Relaxed structures from a DFT study of the intrinsic stacking fault on (111) in a random zinc-blende Ga0.25Al0.75P alloy

They can include metastable forms and reference structures, such as a clean host or a free molecule. Learned potentials proposed many of the starting structures, and made any amorphous part.

The alloy (54 Al, 18 Ga and 72 P atoms), relaxed in r2SCAN:
144
Lattice="11.6093 -6.7027 0 0 13.4053 0 0 -2.2342 18.9803" pbc="T T T"
Ga 9.673 -5.584 0.393
Al 3.87 -2.239 0.393
Al 7.74 -2.238 0.394
Al 1.931 1.118 0.393
Al 5.806 1.116 0.391
Al 9.678 1.115 0.395
Al 0 4.466 0.394
Al 3.87 4.47 0.394
Al 7.74 4.47 0.395
Al 11.608 4.466 0.395
Ga 1.936 7.82 0.394
Ga 5.805 7.819 0.393
P 9.676 -5.585 2.761
P 3.871 -2.23 2.763
P 7.743 -2.233 2.764
P 11.607 -2.234 2.764
P 1.932 1.12 2.764
P 5.805 1.119 2.762
P 9.676 1.115 2.765
P 3.869 4.471 2.765
P 7.74 4.469 2.765
P 1.934 7.82 2.762
P 5.806 7.823 2.762
P -0.001 11.17 2.764
Ga -0.001 8.934 3.55
Al 3.868 8.94 3.549
Al 7.744 -4.467 3.55
Ga 11.605 -4.466 3.552
Al 1.932 -1.116 3.553
Al 5.809 -1.115 3.553
Ga 9.676 -1.119 3.557
Al 3.868 2.236 3.553
Al 7.742 2.232 3.556
Al 1.931 5.586 3.552
Al 5.806 5.589 3.553
Al 9.675 5.586 3.552
P 7.74 -4.472 5.921
P 11.606 -4.469 5.921
P 1.933 -1.116 5.923
P 5.806 -1.118 5.922
P 9.674 -1.121 5.923
P 3.87 2.235 5.924
P 7.741 2.231 5.925
P 1.935 5.586 5.922
P 5.808 5.586 5.924
P 9.672 5.585 5.921
P -0.001 8.936 5.921
P 3.871 8.937 5.921
Al 11.603 -6.703 6.711
Al 5.808 -3.352 6.712
Ga 9.672 -3.355 6.708
Al 3.871 0.001 6.712
Ga 7.742 -0.005 6.71
Al 1.932 3.352 6.709
Al 5.808 3.351 6.713
Al 9.674 3.352 6.711
Al -0.001 6.702 6.709
Al 3.872 6.703 6.712
Ga 7.744 6.704 6.716
Al 1.933 10.054 6.71
P 11.607 -6.701 9.081
P 5.804 -3.351 9.081
P 9.674 -3.353 9.078
P 3.868 0.002 9.082
P 7.741 -0.001 9.08
P 11.608 0.001 9.08
P 1.933 3.351 9.08
P 5.808 3.354 9.083
P 9.677 3.353 9.081
P 3.871 6.705 9.082
P 7.742 6.705 9.082
P 1.932 10.057 9.082
Ga 9.676 -5.586 9.873
Al 3.869 -2.233 9.877
Al 7.74 -2.239 9.874
Al 11.606 -2.237 9.875
Al 1.93 1.117 9.879
Al 5.806 1.118 9.875
Al 9.674 1.119 9.876
Al 3.87 4.47 9.876
Ga 7.746 4.473 9.871
Ga 11.605 4.475 9.877
Al 1.933 7.823 9.876
Al 5.807 7.822 9.877
P 7.74 4.473 12.25
P 9.677 -5.584 12.251
P 3.876 -2.236 12.256
P 7.741 -2.24 12.254
P 11.603 -2.238 12.254
P 1.931 1.114 12.256
P 5.802 1.115 12.254
P 9.673 1.118 12.253
P 3.866 4.469 12.254
P 1.933 7.821 12.254
P 5.808 7.824 12.255
P 0.002 11.177 12.254
Al 3.865 -0.004 13.049
Al 7.739 -0.004 13.047
Al 11.607 -0.003 13.046
Al 1.929 3.347 13.048
Al 5.805 3.353 13.044
Al 9.675 3.356 13.043
Al 3.872 6.706 13.046
Al 7.744 6.707 13.046
Al 1.938 10.058 13.047
Ga 11.605 -6.698 13.053
Ga 5.808 -3.35 13.058
Ga 9.673 -3.359 13.054
P 9.674 -3.356 15.43
P 5.801 -3.35 15.432
P -0.001 0.002 15.428
P 3.865 -0.001 15.428
P 7.738 -0.001 15.425
P 1.936 3.346 15.427
P 5.807 3.353 15.425
P 9.676 3.353 15.424
P 0 6.7 15.425
P 3.871 6.702 15.424
P 7.746 6.707 15.424
P 1.937 10.057 15.427
Ga 9.679 -5.586 16.22
Ga 3.868 -2.231 16.22
Al 7.738 -2.236 16.212
Ga 1.931 1.114 16.22
Al 5.802 1.116 16.213
Al 9.674 1.116 16.213
Al 0.003 4.464 16.214
Al 3.869 4.468 16.213
Al 7.743 4.473 16.214
Al 1.936 7.819 16.213
Al 5.806 7.818 16.213
Al 0.001 11.173 16.214
P 9.676 -5.587 18.586
P 3.868 -2.237 18.588
P 7.742 -2.238 18.584
P 1.935 1.117 18.587
P 5.805 1.119 18.583
P 9.674 1.116 18.585
P 0.001 4.465 18.584
P 3.871 4.469 18.584
P 7.74 4.469 18.585
P 11.607 4.467 18.584
P 1.934 7.819 18.583
P 5.806 7.818 18.584

The alloy (54 Al, 18 Ga and 72 P atoms), relaxed in r2SCAN:
144
Lattice="11.6093 -6.7027 0 0 13.4053 0 1.9349 1.1171 18.9807" pbc="T T T"
Al 7.741 -2.237 0.394
Al 11.61 -2.235 0.393
Al 1.931 1.118 0.393
Al 5.806 1.117 0.391
Al 9.678 1.116 0.394
Al 3.871 4.471 0.394
Al 7.74 4.47 0.395
Al 11.608 4.466 0.395
Ga 1.937 7.82 0.394
Ga 5.806 7.82 0.393
Ga 9.674 7.822 0.393
Al 3.87 11.167 0.393
P 7.741 -2.235 2.764
P 11.606 -2.236 2.763
P 1.931 1.118 2.764
P 5.804 1.116 2.762
P 9.674 1.113 2.764
P 3.868 4.47 2.764
P 7.739 4.467 2.765
P 11.607 4.466 2.764
P 1.933 7.819 2.762
P 5.805 7.821 2.763
P 9.675 7.818 2.761
P 3.869 11.173 2.763
Ga 11.608 2.23 3.55
Al 3.868 8.938 3.549
Ga 11.604 -4.467 3.552
Al 5.808 -1.117 3.553
Ga 9.675 -1.12 3.556
Al 3.867 2.234 3.553
Al 7.741 2.231 3.555
Al 1.93 5.585 3.551
Al 5.805 5.587 3.553
Al 9.674 5.585 3.552
Al 7.744 8.937 3.551
Al 1.932 12.288 3.554
P 11.607 -4.467 5.921
P 5.807 -1.117 5.923
P 9.675 -1.119 5.922
P 3.871 2.237 5.923
P 7.742 2.233 5.925
P 11.609 2.235 5.921
P 1.936 5.588 5.921
P 5.809 5.588 5.924
P 9.674 5.586 5.922
P 3.872 8.939 5.921
P 7.742 8.935 5.922
P 1.935 12.291 5.924
Ga 9.673 -3.353 6.708
Al 3.872 0.002 6.712
Ga 7.743 -0.003 6.708
Al 11.609 0.001 6.709
Al 1.932 3.353 6.708
Al 5.808 3.353 6.714
Al 9.675 3.352 6.711
Al 3.873 6.704 6.712
Ga 7.744 6.705 6.715
Al 11.605 6.704 6.711
Al 1.934 10.055 6.71
Al 5.809 10.055 6.713
P 9.674 -3.353 9.078
P 3.867 0.002 9.082
P 7.741 -0.001 9.079
P 11.606 -0.001 9.079
P 9.675 3.349 9.082
P 1.933 3.35 9.079
P 5.806 3.352 9.083
P 3.869 6.703 9.082
P 7.74 6.702 9.082
P 11.608 6.703 9.081
P 1.932 10.053 9.081
P 5.804 10.053 9.082
Al 7.74 -2.234 9.873
Al 11.61 -2.236 9.875
Al 1.932 1.12 9.88
Al 5.808 1.116 9.876
Al 9.673 1.114 9.878
Al 3.868 4.467 9.877
Ga 7.744 4.47 9.873
Ga 11.604 4.471 9.874
Al 1.93 7.819 9.878
Al 5.805 7.819 9.876
Ga 9.673 7.817 9.869
Al 3.867 11.173 9.876
P 9.673 7.824 12.249
P 7.742 -2.229 12.253
P 11.612 -2.233 12.254
P 1.936 1.125 12.257
P 5.811 1.114 12.254
P 9.676 1.11 12.257
P 3.867 4.465 12.255
P 7.739 4.467 12.252
P 11.608 4.469 12.251
P 1.93 7.816 12.256
P 5.803 7.819 12.253
P 3.867 11.173 12.254
Al 9.677 -3.347 13.046
Al 3.872 0.004 13.049
Al 5.803 3.348 13.046
Al 9.674 3.348 13.043
Al 3.866 6.698 13.048
Al 7.741 6.702 13.044
Al 11.608 6.706 13.042
Al 1.932 10.052 13.044
Al 5.806 10.057 13.045
Ga 7.742 0.001 13.059
Ga 11.608 -0.006 13.058
Ga 1.933 3.358 13.059
P 9.679 -3.348 15.424
P 3.872 0.003 15.428
P 7.736 0.001 15.433
P 11.609 -0.004 15.432
P 1.935 3.355 15.432
P 5.801 3.35 15.426
P 9.673 3.351 15.422
P 3.871 6.697 15.427
P 7.742 6.704 15.425
P 11.61 6.704 15.423
P 1.935 10.053 15.423
P 5.806 10.054 15.424
Al 7.741 -2.236 16.215
Ga 11.613 -2.235 16.221
Al 1.935 1.119 16.214
Ga 5.803 1.121 16.221
Al 9.673 1.117 16.212
Ga 3.868 4.466 16.22
Al 7.737 4.468 16.213
Al 11.609 4.468 16.213
Al 1.938 7.816 16.213
Al 5.805 7.82 16.213
Al 9.677 7.825 16.215
Al 3.871 11.171 16.213
P 7.741 -2.235 18.585
P 11.611 -2.235 18.586
P 1.934 1.117 18.584
P 5.804 1.116 18.588
P 9.677 1.115 18.583
P 3.871 4.469 18.588
P 7.74 4.471 18.583
P 11.609 4.469 18.585
P 1.937 7.818 18.584
P 5.806 7.821 18.584
P 9.675 7.821 18.585
P 3.869 11.171 18.584

The alloy (54 Al, 18 Ga and 72 P atoms), relaxed in r2SCAN:
144
Lattice="11.6093 -6.7027 0 0 13.4053 0 -1.9349 1.1171 18.9806" pbc="T T T"
Ga 9.673 -5.584 0.393
Al 7.74 -2.237 0.393
Al 1.93 1.118 0.393
Al 5.805 1.117 0.391
Al 9.678 1.116 0.395
Al -0.001 4.467 0.394
Al 3.87 4.471 0.393
Al 7.739 4.47 0.395
Ga 1.936 7.821 0.394
Ga 5.805 7.82 0.392
Al -0.002 11.169 0.395
Al 3.869 11.167 0.393
P 9.677 -5.587 2.761
P 3.871 -2.232 2.764
P 7.744 -2.235 2.763
P 1.933 1.118 2.764
P 5.806 1.116 2.762
P 9.677 1.113 2.765
P -0.001 4.466 2.764
P 3.87 4.47 2.764
P 7.742 4.467 2.765
P 1.935 7.819 2.762
P 5.807 7.821 2.762
P 0 11.168 2.765
Al 3.869 8.938 3.549
Al 7.745 -4.469 3.55
Al 1.933 -1.117 3.554
Al 5.81 -1.117 3.553
Ga 9.677 -1.12 3.556
Ga -0.004 2.235 3.552
Al 3.869 2.235 3.553
Al 7.742 2.231 3.555
Al 1.932 5.585 3.552
Al 5.807 5.587 3.553
Al 9.676 5.585 3.552
Ga 0 8.933 3.55
P 1.932 -1.114 5.924
P 5.805 -1.117 5.922
P 9.673 -1.119 5.922
P -0.004 2.235 5.921
P 3.869 2.238 5.923
P 7.74 2.233 5.925
P 1.934 5.588 5.921
P 5.807 5.588 5.924
P 9.672 5.586 5.922
P -0.002 8.938 5.921
P 3.87 8.939 5.921
P 7.739 8.935 5.921
Al 5.808 -3.351 6.712
Ga 9.671 -3.353 6.707
Al 3.87 0.002 6.712
Ga 7.741 -0.003 6.708
Al 1.931 3.353 6.709
Al 5.807 3.353 6.714
Al 9.673 3.353 6.711
Al -0.002 6.703 6.709
Al 3.871 6.704 6.712
Ga 7.743 6.705 6.715
Al 1.933 10.055 6.71
Al -0.007 13.407 6.712
P 5.805 -3.352 9.081
P 9.674 -3.354 9.077
P -0.001 0.002 9.082
P 3.869 0.002 9.081
P 7.742 -0.001 9.079
P 9.677 3.35 9.081
P 1.934 3.35 9.08
P 5.808 3.351 9.084
P -0.002 6.702 9.08
P 3.871 6.703 9.082
P 7.742 6.703 9.082
P 1.934 10.055 9.082
Ga 9.674 -5.586 9.873
Al 3.869 -2.231 9.877
Al 7.743 -2.235 9.873
Al 1.935 1.116 9.879
Al 5.808 1.114 9.876
Al 9.672 1.116 9.877
Al -0.003 4.465 9.875
Al 3.871 4.468 9.877
Ga 7.746 4.471 9.872
Al 1.933 7.82 9.876
Al 5.807 7.82 9.876
Ga -0.004 11.175 9.874
P 9.676 -5.579 12.252
P 3.872 -2.23 12.255
P 7.744 -2.232 12.253
P 1.94 1.115 12.256
P 5.807 1.11 12.256
P 9.669 1.113 12.255
P -0.004 4.464 12.254
P 3.867 4.467 12.255
P 7.74 4.47 12.25
P 1.932 7.819 12.254
P 5.805 7.824 12.254
P -0.003 11.172 12.252
Al 5.809 -3.345 13.048
Al 0.002 0.003 13.045
Al 1.931 3.348 13.049
Al 5.806 3.348 13.043
Al 9.672 3.349 13.043
Al -0.005 6.698 13.048
Al 3.87 6.703 13.047
Al 7.742 6.706 13.043
Al 1.935 10.057 13.043
Ga 9.672 -3.348 13.055
Ga 3.872 0.001 13.058
Ga 7.738 -0.006 13.058
P 5.81 -3.346 15.426
P 9.674 -3.349 15.43
P 0.001 0.002 15.426
P 3.866 0.002 15.432
P 7.739 -0.004 15.432
P 9.675 3.35 15.422
P 1.93 3.35 15.428
P 5.804 3.351 15.422
P 0.001 6.696 15.427
P 3.871 6.705 15.428
P 7.742 6.704 15.424
P 1.935 10.054 15.423
Al 9.675 -5.584 16.215
Al 3.87 -2.235 16.214
Ga 7.744 -2.235 16.221
Ga 1.932 1.12 16.22
Al 5.803 1.117 16.212
Al 9.678 1.113 16.213
Ga -0.004 4.465 16.221
Al 3.867 4.468 16.213
Al 7.74 4.468 16.213
Al 1.934 7.82 16.214
Al 5.808 7.825 16.214
Al 0.001 11.171 16.213
P 3.87 -2.235 18.585
P 7.74 -2.235 18.586
P 1.932 1.115 18.588
P 5.806 1.115 18.583
P 9.676 1.116 18.584
P -0.001 4.469 18.588
P 3.869 4.471 18.583
P 7.738 4.468 18.585
P 1.935 7.822 18.584
P 5.805 7.821 18.585
P 9.672 7.819 18.585
P -0.002 11.171 18.584

The alloy (54 Al, 18 Ga and 72 P atoms), relaxed in r2SCAN:
144
Lattice="11.6093 -6.7027 0 0 13.4053 0 1.9349 1.1171 18.9807" pbc="T T T"
Al 7.741 -2.239 0.394
Al 11.609 -2.236 0.392
Al 1.93 1.118 0.392
Al 5.806 1.117 0.389
Al 9.679 1.115 0.394
Al 3.871 4.472 0.394
Al 7.74 4.471 0.393
Al 11.607 4.467 0.394
Ga 1.937 7.822 0.402
Ga 5.806 7.82 0.4
Ga 9.672 7.822 0.401
Al 3.87 11.166 0.392
P 7.744 -2.234 2.765
P 11.607 -2.236 2.763
P 1.933 1.119 2.764
P 5.806 1.117 2.761
P 9.676 1.114 2.765
P 3.869 4.471 2.765
P 7.741 4.468 2.764
P 11.609 4.467 2.764
P 1.934 7.82 2.767
P 5.806 7.822 2.767
P 9.677 7.82 2.766
P 3.871 11.174 2.763
Ga 11.606 -4.466 3.554
Al 5.809 -1.116 3.553
Ga 9.677 -1.119 3.557
Al 3.869 2.235 3.553
Al 7.742 2.232 3.555
Ga 11.608 2.232 3.552
Al 1.931 5.585 3.552
Al 5.807 5.587 3.554
Al 9.675 5.584 3.553
Al 3.869 8.94 3.552
Al 7.745 8.938 3.554
Al 1.933 12.288 3.554
P 11.605 -4.468 5.923
P 5.805 -1.118 5.923
P 9.673 -1.12 5.923
P 3.868 2.236 5.924
P 7.74 2.232 5.924
P 11.607 2.234 5.923
P 1.933 5.586 5.922
P 5.807 5.587 5.925
P 9.671 5.585 5.923
P 3.87 8.938 5.923
P 7.739 8.934 5.924
P 1.932 12.29 5.924
Ga 9.671 -3.353 6.71
Al 3.87 0.001 6.713
Ga 7.741 -0.004 6.709
Al 11.607 -0.001 6.71
Al 1.931 3.352 6.71
Al 5.807 3.351 6.715
Al 9.672 3.352 6.713
Al 3.871 6.703 6.712
Ga 7.743 6.704 6.718
Al 11.603 6.703 6.712
Al 1.932 10.055 6.712
Al 5.808 10.054 6.714
P 9.674 -3.353 9.08
P 3.869 0.002 9.084
P 7.743 0 9.079
P 11.608 0 9.082
P 1.935 3.351 9.082
P 5.809 3.353 9.084
P 9.676 3.352 9.084
P 3.871 6.704 9.082
P 7.743 6.703 9.084
P 11.609 6.704 9.082
P 1.933 10.056 9.084
P 5.806 10.055 9.084
Al 7.741 -2.233 9.869
Al 11.607 -2.237 9.87
Al 1.932 1.119 9.874
Al 5.808 1.116 9.87
Al 9.674 1.117 9.873
Al 3.872 4.469 9.871
Ga 7.746 4.472 9.87
Ga 11.606 4.472 9.871
Al 1.934 7.821 9.871
Al 5.807 7.82 9.871
Ga 9.676 7.819 9.868
Al 3.87 11.173 9.873
P 7.74 -2.232 12.24
P 11.606 -2.235 12.24
P 1.933 1.119 12.243
P 5.803 1.116 12.241
P 9.673 1.114 12.242
P 3.869 4.467 12.241
P 7.74 4.468 12.24
P 11.61 4.467 12.24
P 1.934 7.817 12.242
P 5.808 7.82 12.241
P 9.674 7.822 12.238
P 3.871 11.172 12.243
Ga 11.606 -4.465 13.034
Ga 5.808 -1.115 13.037
Ga 9.674 -1.121 13.038
Al 3.87 2.234 13.038
Al 7.738 2.23 13.036
Al 11.608 2.231 13.034
Al 1.932 5.581 13.039
Al 5.803 5.584 13.035
Al 9.676 5.587 13.03
Al 3.871 8.936 13.036
Al 7.742 8.94 13.036
Al 1.934 12.291 13.035
P 11.61 -4.466 15.412
P 5.806 -1.113 15.414
P 9.679 -1.12 15.414
P 3.872 2.236 15.416
P 7.738 2.231 15.414
P 11.61 2.233 15.413
P 1.935 5.58 15.416
P 5.8 5.585 15.415
P 9.673 5.587 15.411
P 3.87 8.936 15.414
P 7.739 8.937 15.413
P 1.934 12.292 15.413
Al 7.742 -2.234 16.206
Ga 11.611 -2.238 16.21
Al 1.935 1.122 16.208
Ga 5.803 1.119 16.213
Al 9.675 1.114 16.206
Ga 3.868 4.465 16.215
Al 7.736 4.467 16.206
Al 11.609 4.468 16.207
Al 1.937 7.817 16.209
Al 5.804 7.82 16.209
Al 9.675 7.825 16.207
Al 3.87 11.172 16.205
P 7.741 -2.237 18.586
P 11.61 -2.237 18.586
P 1.929 1.118 18.587
P 5.803 1.115 18.588
P 9.678 1.112 18.585
P 3.872 4.47 18.59
P 7.74 4.471 18.584
P 11.608 4.468 18.587
P 1.94 7.819 18.587
P 5.806 7.824 18.589
P 9.674 7.824 18.587
P 3.869 11.17 18.585

The alloy (54 Al, 18 Ga and 72 P atoms), relaxed in r2SCAN:
144
Lattice="11.6093 -6.7027 0 0 13.4053 0 -1.9349 1.1171 18.9805" pbc="T T T"
Ga 9.673 -5.583 0.4
Al 7.74 -2.239 0.394
Al 1.929 1.119 0.393
Al 5.805 1.117 0.39
Al 9.679 1.115 0.394
Al 0 4.466 0.392
Al 3.87 4.472 0.393
Al 7.74 4.471 0.393
Ga 1.937 7.821 0.403
Ga 5.805 7.82 0.4
Al -0.002 11.169 0.395
Al 3.869 11.166 0.391
P 9.676 -5.586 2.766
P 3.87 -2.231 2.763
P 7.742 -2.234 2.765
P 1.932 1.119 2.764
P 5.804 1.117 2.762
P 9.675 1.114 2.765
P -0.003 4.467 2.763
P 3.868 4.471 2.764
P 7.74 4.468 2.764
P 1.932 7.82 2.768
P 5.805 7.822 2.768
P -0.002 11.169 2.765
Al 7.744 -4.467 3.554
Al 5.808 -1.116 3.553
Ga 9.676 -1.119 3.557
Ga -0.004 2.237 3.554
Al 3.868 2.235 3.553
Al 7.741 2.232 3.555
Al 1.93 5.584 3.553
Al 5.806 5.587 3.554
Al 9.674 5.585 3.553
Ga -0.003 8.934 3.553
Al 3.868 8.941 3.552
Al 1.932 12.288 3.553
P 7.742 -4.471 5.924
P 1.935 -1.116 5.924
P 5.807 -1.118 5.923
P 9.675 -1.12 5.923
P -0.002 2.235 5.923
P 3.871 2.236 5.924
P 7.742 2.232 5.924
P 1.936 5.586 5.922
P 5.809 5.586 5.925
P 9.673 5.585 5.923
P 0 8.936 5.923
P 3.872 8.938 5.923
Al 5.809 -3.351 6.714
Ga 9.673 -3.353 6.71
Al 3.872 0.001 6.713
Ga 7.743 -0.004 6.709
Al 1.932 3.352 6.711
Al 5.809 3.352 6.715
Al 9.674 3.352 6.713
Al -0.001 6.702 6.711
Al 3.873 6.703 6.712
Ga 7.744 6.704 6.718
Al 1.934 10.055 6.712
Al -0.005 13.406 6.712
P 5.803 -3.351 9.084
P 9.672 -3.353 9.08
P -0.003 0.001 9.082
P 3.867 0.002 9.084
P 7.74 0 9.079
P 1.933 3.352 9.083
P 5.807 3.353 9.085
P 9.674 3.351 9.084
P -0.003 6.702 9.082
P 3.87 6.704 9.082
P 7.74 6.703 9.084
P 1.931 10.056 9.083
Ga 9.675 -5.587 9.868
Al 3.868 -2.232 9.873
Al 7.74 -2.233 9.868
Al 1.93 1.118 9.875
Al 5.806 1.116 9.87
Al 9.673 1.116 9.873
Al -0.004 4.465 9.871
Al 3.87 4.469 9.872
Ga 7.744 4.472 9.869
Al 1.932 7.821 9.871
Al 5.805 7.82 9.872
Ga -0.005 11.175 9.871
P 9.676 -5.583 12.238
P 3.871 -2.233 12.243
P 7.742 -2.233 12.239
P 1.933 1.118 12.243
P 5.805 1.115 12.241
P 9.675 1.112 12.242
P -0.002 4.467 12.241
P 3.87 4.467 12.243
P 7.742 4.467 12.239
P 1.936 7.818 12.241
P 5.81 7.82 12.241
P 0.002 11.169 12.24
Al 7.744 -4.463 13.036
Al 1.935 -1.114 13.037
Ga 5.81 -1.118 13.037
Ga 9.673 -1.124 13.039
Ga -0.001 2.236 13.036
Al 3.867 2.231 13.038
Al 7.741 2.23 13.034
Al 1.932 5.583 13.039
Al 5.807 5.585 13.034
Al 9.678 5.588 13.029
Al 0 8.934 13.034
Al 3.872 8.937 13.036
P 7.743 -4.464 15.414
P 1.935 -1.112 15.415
P 5.809 -1.119 15.413
P 9.674 -1.121 15.415
P 0 2.235 15.413
P 3.867 2.231 15.416
P 7.74 2.233 15.412
P 1.929 5.584 15.416
P 5.805 5.587 15.414
P 9.676 5.589 15.41
P 0 8.937 15.413
P 3.868 8.936 15.414
Al 9.674 -5.582 16.209
Al 3.872 -2.235 16.206
Ga 7.742 -2.235 16.212
Ga 1.931 1.121 16.212
Al 5.805 1.114 16.206
Al 9.676 1.116 16.207
Ga -0.004 4.464 16.209
Al 3.866 4.467 16.206
Al 7.741 4.469 16.206
Al 1.932 7.82 16.209
Al 5.807 7.826 16.208
Al 0 11.172 16.208
P 7.74 -2.236 18.587
P 1.932 1.116 18.588
P 5.807 1.113 18.585
P 9.679 1.116 18.586
P 0 4.469 18.586
P 3.869 4.471 18.584
P 7.739 4.468 18.586
P 1.936 7.824 18.589
P 5.804 7.824 18.588
P 9.67 7.82 18.587
P -0.002 11.169 18.586
P 3.871 11.168 18.586

The alloy (54 Al, 18 Ga and 72 P atoms), relaxed in r2SCAN:
144
Lattice="11.6093 -6.7027 0 0 13.4053 0 0 -2.2342 18.9807" pbc="T T T"
Ga 9.673 -5.584 0.401
Al 3.87 -2.24 0.391
Al 7.741 -2.239 0.394
Al 1.93 1.118 0.392
Al 5.806 1.117 0.39
Al 9.679 1.115 0.394
Al 0 4.467 0.393
Al 3.87 4.472 0.393
Al 7.74 4.47 0.392
Al 11.607 4.465 0.394
Ga 1.936 7.821 0.402
Ga 5.806 7.819 0.401
P 9.676 -5.587 2.767
P 3.871 -2.232 2.762
P 7.743 -2.235 2.764
P 11.607 -2.237 2.764
P 1.932 1.118 2.764
P 5.805 1.116 2.762
P 9.676 1.113 2.765
P 3.868 4.469 2.764
P 7.74 4.467 2.763
P 11.608 4.465 2.765
P 1.933 7.819 2.767
P 5.806 7.821 2.768
Al 7.744 -4.468 3.554
Ga 11.606 -4.467 3.554
Al 1.932 -1.118 3.553
Al 5.809 -1.117 3.553
Ga 9.676 -1.12 3.557
Al 3.868 2.234 3.553
Al 7.741 2.231 3.555
Ga 11.607 2.231 3.553
Al 1.931 5.584 3.553
Al 5.806 5.586 3.554
Al 9.674 5.583 3.553
Al 3.868 8.94 3.551
P 7.74 -4.469 5.924
P 11.606 -4.466 5.923
P 1.934 -1.114 5.923
P 5.806 -1.116 5.923
P 9.674 -1.118 5.924
P 3.87 2.238 5.924
P 7.741 2.234 5.925
P 11.608 2.236 5.923
P 1.935 5.588 5.922
P 5.808 5.588 5.925
P 9.672 5.586 5.923
P 3.871 8.94 5.923
Al 11.603 -6.701 6.712
Ga 9.672 -3.352 6.71
Al 5.808 -3.35 6.714
Al 3.871 0.003 6.713
Ga 7.742 -0.002 6.71
Al 11.608 0.001 6.711
Al 1.932 3.354 6.711
Al 5.808 3.353 6.715
Al 9.673 3.353 6.713
Al 3.872 6.705 6.712
Ga 7.743 6.705 6.717
Al 1.933 10.056 6.712
P 11.608 -6.703 9.081
P 5.804 -3.353 9.084
P 9.673 -3.355 9.08
P 3.868 0.001 9.084
P 7.741 -0.002 9.08
P 11.607 -0.002 9.083
P 1.934 3.349 9.082
P 9.675 3.349 9.084
P 5.808 3.351 9.085
P 3.87 6.702 9.082
P 7.741 6.702 9.084
P 1.932 10.054 9.083
Ga 9.675 -5.588 9.868
Al 3.868 -2.233 9.873
Al 7.74 -2.235 9.868
Al 11.607 -2.239 9.871
Al 1.931 1.117 9.874
Al 5.807 1.115 9.871
Al 9.674 1.115 9.873
Al 3.871 4.468 9.871
Ga 7.745 4.471 9.869
Ga 11.605 4.471 9.871
Al 1.933 7.82 9.872
Al 5.806 7.819 9.872
P 9.674 -5.582 12.237
P 3.869 -2.232 12.242
P 7.739 -2.232 12.24
P 11.607 -2.237 12.241
P 1.932 1.119 12.243
P 5.804 1.117 12.242
P 9.674 1.115 12.242
P 3.87 4.467 12.241
P 7.742 4.469 12.239
P 1.936 7.82 12.242
P 5.808 7.822 12.242
P 0.001 11.171 12.24
Al 7.744 -4.465 13.037
Ga 11.605 -4.47 13.036
Al 1.935 -1.114 13.037
Ga 5.805 -1.118 13.037
Ga 9.673 -1.121 13.035
Al 3.866 2.232 13.038
Al 7.74 2.232 13.035
Al 1.933 5.584 13.037
Al 5.806 5.586 13.034
Al 9.677 5.59 13.03
Al 0 8.936 13.034
Al 3.872 8.94 13.038
P 7.746 -4.471 15.414
P 11.608 -4.472 15.413
P 1.935 -1.116 15.415
P 5.803 -1.119 15.414
P 9.674 -1.118 15.412
P 3.863 2.233 15.416
P 7.738 2.237 15.413
P 1.936 5.586 15.414
P 5.804 5.585 15.413
P 9.678 5.589 15.411
P 0.001 8.94 15.413
P 3.873 8.942 15.416
Ga 9.68 -5.588 16.214
Ga 3.869 -2.229 16.212
Al 7.74 -2.238 16.205
Ga 1.93 1.114 16.212
Al 5.8 1.117 16.205
Al 9.674 1.117 16.205
Al 0.001 4.467 16.205
Al 3.869 4.469 16.21
Al 7.742 4.474 16.208
Al 1.936 7.821 16.208
Al 5.809 7.82 16.208
Al 0 11.175 16.211
P 9.676 -5.589 18.588
P 3.868 -2.235 18.588
P 7.742 -2.237 18.584
P 1.935 1.118 18.588
P 5.804 1.119 18.583
P 9.673 1.115 18.585
P 0.004 4.467 18.585
P 3.871 4.473 18.589
P 7.739 4.472 18.588
P 11.605 4.468 18.588
P 1.933 7.818 18.586
P 5.807 7.815 18.587
